Relaxed crystal structures

CuBe4O4F (P-3m1), relaxed in r2SCAN+U:
{"group": "P-3m1", "cell": {"a": 2.705, "c": 12.268}, "sites": [["F", "1a", 0, 0, 0], ["Cu", "1b", 0, 0, 0.5], ["Be", "2c", 0, 0, 0.1268], ["O", "2d", "1/3", "2/3", 0.1696], ["Be", "2d", "1/3", "2/3", 0.3038], ["O", "2c", 0, 0, 0.3456]]}

CuBe4O4F (R-3m), relaxed in r2SCAN+U:
{"group": "R-3m", "cell": {"a": 2.702, "c": 36.848}, "sites": [["F", "3a", 0, 0, 0], ["Cu", "3b", 0, 0, 0.5], ["Be", "6c", 0, 0, 0.0422], ["O", "6c", 0, 0, 0.2767], ["Be", "6c", 0, 0, 0.2319], ["O", "6c", 0, 0, 0.4486]]}

CuBe2O2F (R-3m), relaxed in r2SCAN+U:
{"group": "R-3m", "cell": {"a": 2.72, "c": 23.665}, "sites": [["F", "3a", 0, 0, 0], ["Cu", "3b", 0, 0, 0.5], ["Be", "6c", 0, 0, 0.0659], ["O", "6c", 0, 0, 0.4201]]}

CuBe4O4F (P3m1), relaxed in r2SCAN+U:
{"group": "P3m1", "cell": {"a": 2.704, "c": 12.326}, "sites": [["Cu", "1a", 0, 0, 0], ["F", "1a", 0, 0, 0.1487], ["Be", "1a", 0, 0, 0.2749], ["O", "1b", "1/3", "2/3", 0.3177], ["Be", "1b", "1/3", "2/3", 0.4506], ["O", "1a", 0, 0, 0.4948], ["Be", "1a", 0, 0, 0.6277], ["O", "1b", "1/3", "2/3", 0.6719], ["Be", "1b", "1/3", "2/3", 0.8052], ["O", "1a", 0, 0, 0.8469]]}
